Relaxed structures: Pca21 ZrO2(100) on R-3m SnSb2Te4(0001)

3 cells of ZrO2(100) on 5 of SnSb2Te4(0001), with [011] along [10-10]; the film is strained by +4.6% and +0.6% in the plane and −1.6% along its normal. The learned potential PET-MAD placed the film on the substrate, for up to three pairs of terminations. DFT then relaxed up to 6 Å on each side of the interface, with the rest of the substrate held and the rest of the film rigid, and the same atoms of each slab alone.

The interface (84 O, 20 Sb, 10 Sn, 40 Te and 42 Zr atoms), relaxed in r2SCAN+rVV10:
196
Lattice="0 7.5049 0 -10.8323 -3.7524 0 0 0 60.48" pbc="T T F"
Te -8.664 -2.498 7.76
Te -10.831 1.255 7.76
Te -6.498 1.255 7.76
Te -2.165 1.255 7.76
Te -4.331 5.007 7.76
Sb -10.828 -3.746 9.425
Sb -8.662 0.007 9.425
Sb -4.329 0.007 9.425
Sb -6.495 3.759 9.425
Sb -2.162 3.759 9.425
Te -6.501 -1.249 11.408
Te -8.668 2.504 11.408
Te -4.335 2.504 11.408
Te -0.002 2.504 11.408
Te -2.168 6.256 11.408
Sn -8.666 -2.502 13.281
Sn -6.499 1.251 13.281
Sn -2.167 1.251 13.281
Sn -4.333 5.003 13.281
Sn 0 5.003 13.281
Te -8.666 0 15.162
Te -4.333 0 15.162
Te 0 0 15.162
Te -6.499 3.752 15.162
Te -2.167 3.752 15.162
Sb -6.499 -1.251 17.137
Sb -8.666 2.502 17.137
Sb -4.333 2.502 17.137
Sb 0 2.502 17.137
Sb -2.167 6.254 17.137
Te -8.666 -2.502 18.795
Te -6.499 1.251 18.795
Te -2.167 1.251 18.795
Te -4.333 5.003 18.795
Te 0 5.003 18.795
Te -8.666 0 21.871
Te -4.333 0 21.871
Te 0 0 21.871
Te -6.499 3.752 21.871
Te -2.167 3.752 21.871
Sb -6.499 -1.251 23.529
Sb -8.666 2.502 23.529
Sb -4.333 2.502 23.529
Sb 0 2.502 23.529
Sb -2.167 6.254 23.529
Te -8.666 -2.502 25.504
Te -6.499 1.251 25.504
Te -2.167 1.251 25.504
Te -4.333 5.003 25.504
Te 0 5.003 25.504
Sn -8.666 0 27.384
Sn -4.333 0 27.384
Sn 0 0 27.384
Sn -6.499 3.752 27.384
Sn -2.167 3.752 27.384
Te -2.169 6.245 29.249
Te -6.49 -1.251 29.294
Te -8.652 2.512 29.254
Te -4.348 2.514 29.26
Te -0.007 2.486 29.25
Sb -8.716 -2.371 31.245
Sb -2.164 1.346 31.245
Sb -0.008 5.078 31.246
Sb -6.518 1.371 31.263
Sb -4.3 5.14 31.251
Te -6.506 3.838 32.842
Te -0.062 0.008 32.852
Te -8.679 0.066 32.913
Te -4.359 0.065 32.915
Te -2.077 3.761 32.894
O -10.206 -1.936 35.175
O -6.585 1.708 35.183
O -2.977 5.592 35.183
O -6.751 -1.848 35.389
O -10.345 1.883 35.394
O -3.155 1.938 35.391
Zr -10.25 -0.137 36.047
Zr -3.07 -0.103 36.036
Zr -6.641 3.551 36.019
Zr -6.656 -0.071 36.247
Zr -10.277 3.719 36.227
Zr -3.032 3.754 36.24
O -8.54 0.319 36.949
O -1.334 0.343 36.896
O -4.934 4.087 36.888
O -8.364 3.735 37.077
O -1.129 3.771 37.145
O -4.751 0.017 37.164
O -10.194 -1.859 37.715
O -6.579 1.95 37.717
O -2.977 5.65 37.721
O -10.371 2.362 38.043
O -3.143 2.351 38.043
O -6.751 -1.424 38.057
Zr -8.413 1.893 38.649
Zr -1.194 1.881 38.657
Zr -4.801 5.629 38.667
Zr -8.511 -1.905 38.932
Zr -4.893 1.822 38.927
Zr -1.287 5.575 38.927
O -9 0.102 39.518
O -1.778 0.096 39.506
O -5.374 3.844 39.516
O -4.945 -0.122 39.897
O -8.55 3.643 39.876
O -1.334 3.633 39.892
O -10.387 -1.997 40.258
O -6.777 1.752 40.253
O -3.159 5.507 40.26
O -7.243 -1.752 40.678
O -3.632 2 40.678
O -0.021 5.752 40.678
Zr -10.31 -0.092 41.225
Zr -3.089 -0.092 41.225
Zr -6.699 3.66 41.225
Zr -6.603 0.03 41.531
Zr -10.213 3.783 41.531
Zr -2.992 3.783 41.531
O -8.59 0.622 42.101
O -1.368 0.622 42.101
O -4.979 4.374 42.101
O -4.733 0.129 42.583
O -8.344 3.882 42.583
O -1.122 3.882 42.583
O -10.149 -1.747 42.783
O -6.538 2.005 42.783
O -2.927 5.758 42.783
O -6.784 -1.254 43.265
O -10.395 2.499 43.265
O -3.173 2.499 43.265
Zr -8.407 1.908 43.836
Zr -1.185 1.908 43.836
Zr -4.796 5.661 43.836
Zr -8.506 -1.969 44.142
Zr -4.895 1.783 44.142
Zr -1.284 5.535 44.142
O -9.046 0.124 44.687
O -1.825 0.124 44.687
O -5.436 3.876 44.687
O -4.963 -0.133 45.171
O -8.573 3.62 45.171
O -1.352 3.62 45.171
O -10.379 -2.008 45.385
O -6.768 1.745 45.385
O -3.157 5.497 45.385
O -7.243 -1.752 45.868
O -3.632 2 45.868
O -0.021 5.752 45.868
Zr -10.31 -0.092 46.415
Zr -3.089 -0.092 46.415
Zr -6.699 3.66 46.415
Zr -6.603 0.03 46.721
Zr -10.213 3.783 46.721
Zr -2.992 3.783 46.721
O -8.59 0.622 47.29
O -1.368 0.622 47.29
O -4.979 4.374 47.29
O -4.745 0.147 47.701
O -8.356 3.9 47.701
O -1.135 3.9 47.701
O -10.164 -1.745 48.071
O -6.553 2.008 48.071
O -2.942 5.76 48.071
O -6.757 -1.325 48.425
O -10.367 2.428 48.425
O -3.146 2.428 48.425
Zr -8.445 1.904 49.074
Zr -1.224 1.904 49.074
Zr -4.835 5.657 49.074
Zr -8.487 -1.95 49.315
Zr -4.876 1.803 49.315
Zr -1.265 5.555 49.315
O -8.77 0.077 49.945
O -1.549 0.077 49.945
O -5.16 3.83 49.945
O -4.891 -0.069 50.21
O -8.502 3.684 50.21
O -1.28 3.684 50.21
O -10.281 -1.94 50.82
O -6.67 1.813 50.82
O -3.06 5.565 50.82
O -6.902 -1.85 51.015
O -10.513 1.902 51.015
O -3.291 1.902 51.015
Zr -10.28 -0.013 51.716
Zr -3.058 -0.013 51.716
Zr -6.669 3.739 51.716
Zr -6.595 -0.015 51.809
Zr -10.205 3.737 51.809
Zr -2.984 3.737 51.809
O -8.489 0.038 52.626
O -1.267 0.038 52.626
O -4.878 3.79 52.626
O -4.849 -0.053 52.772
O -8.46 3.7 52.772
O -1.238 3.7 52.772

The strained slab of Pca21 ZrO2(100) alone (84 O and 42 Zr atoms), relaxed in r2SCAN+rVV10:
126
Lattice="0 7.5049 0 -10.8323 -3.7524 0 0 0 30.72" pbc="T T F"
O -10.29 -1.773 6.568
O -3.136 -1.005 6.625
O -6.503 1.941 6.601
O -6.774 -1.743 6.735
O -10.495 2.03 6.748
O -3.11 2.735 6.674
Zr -10.35 -0.02 7.486
Zr -3.18 0.903 7.503
Zr -6.643 3.722 7.481
Zr -3.037 4.671 7.461
Zr -6.692 0.033 7.584
Zr -10.353 3.84 7.564
O -8.561 0.522 8.247
O -1.352 0.656 8.267
O -4.895 4.399 8.264
O -8.455 3.934 8.434
O -1.25 4.099 8.536
O -4.882 0.319 8.58
O -10.249 -1.565 9.128
O -6.64 2.258 9.146
O -3.028 5.831 9.2
O -6.805 -1.292 9.411
O -3.192 2.135 9.361
O -10.423 2.537 9.414
Zr -8.481 2.029 10.014
Zr -1.244 1.952 10.068
Zr -4.862 5.723 10.08
Zr -8.557 -1.804 10.309
Zr -4.966 1.866 10.326
Zr -1.31 5.645 10.326
O -9.021 0.225 10.888
O -1.747 0.173 10.928
O -5.37 3.941 10.91
O -4.988 -0.039 11.313
O -8.573 3.746 11.263
O -1.38 3.708 11.285
O -10.386 -1.904 11.649
O -6.803 1.839 11.644
O -3.175 5.605 11.671
O -7.26 -1.664 12.066
O -3.649 2.089 12.066
O -0.038 5.841 12.066
Zr -10.327 -0.004 12.612
Zr -3.106 -0.004 12.612
Zr -6.716 3.749 12.612
Zr -6.62 0.119 12.918
Zr -10.23 3.871 12.918
Zr -3.009 3.871 12.918
O -8.607 0.711 13.488
O -1.385 0.711 13.488
O -4.996 4.463 13.488
O -4.75 0.218 13.97
O -8.361 3.97 13.97
O -1.139 3.97 13.97
O -10.166 -1.659 14.17
O -6.555 2.094 14.17
O -2.944 5.846 14.17
O -6.801 -1.165 14.652
O -10.412 2.587 14.652
O -3.19 2.587 14.652
Zr -8.424 1.997 15.223
Zr -1.202 1.997 15.223
Zr -4.813 5.749 15.223
Zr -8.523 -1.881 15.529
Zr -4.912 1.872 15.529
Zr -1.301 5.624 15.529
O -9.063 0.212 16.074
O -1.842 0.212 16.074
O -5.453 3.965 16.074
O -4.98 -0.044 16.558
O -8.59 3.708 16.558
O -1.369 3.708 16.558
O -10.396 -1.919 16.772
O -6.785 1.833 16.772
O -3.174 5.586 16.772
O -7.26 -1.664 17.255
O -3.649 2.089 17.255
O -0.038 5.841 17.255
Zr -10.327 -0.004 17.802
Zr -3.106 -0.004 17.802
Zr -6.716 3.749 17.802
Zr -6.62 0.119 18.108
Zr -10.23 3.871 18.108
Zr -3.009 3.871 18.108
O -8.607 0.711 18.677
O -1.385 0.711 18.677
O -4.996 4.463 18.677
O -4.762 0.236 19.088
O -8.373 3.988 19.088
O -1.152 3.988 19.088
O -10.181 -1.656 19.458
O -6.57 2.096 19.458
O -2.959 5.849 19.458
O -6.774 -1.236 19.812
O -10.384 2.516 19.812
O -3.163 2.516 19.812
Zr -8.462 1.993 20.461
Zr -1.241 1.993 20.461
Zr -4.852 5.745 20.461
Zr -8.504 -1.861 20.702
Zr -4.893 1.891 20.702
Zr -1.282 5.644 20.702
O -8.787 0.166 21.332
O -1.566 0.166 21.332
O -5.177 3.918 21.332
O -4.908 0.02 21.597
O -8.519 3.772 21.597
O -1.297 3.772 21.597
O -10.298 -1.851 22.207
O -6.687 1.901 22.207
O -3.077 5.654 22.207
O -6.919 -1.761 22.402
O -10.53 1.991 22.402
O -3.308 1.991 22.402
Zr -10.297 0.076 23.103
Zr -3.075 0.076 23.103
Zr -6.686 3.828 23.103
Zr -6.612 0.073 23.196
Zr -10.222 3.826 23.196
Zr -3.001 3.826 23.196
O -8.506 0.126 24.013
O -1.284 0.126 24.013
O -4.895 3.879 24.013
O -4.866 0.036 24.159
O -8.477 3.788 24.159
O -1.255 3.788 24.159
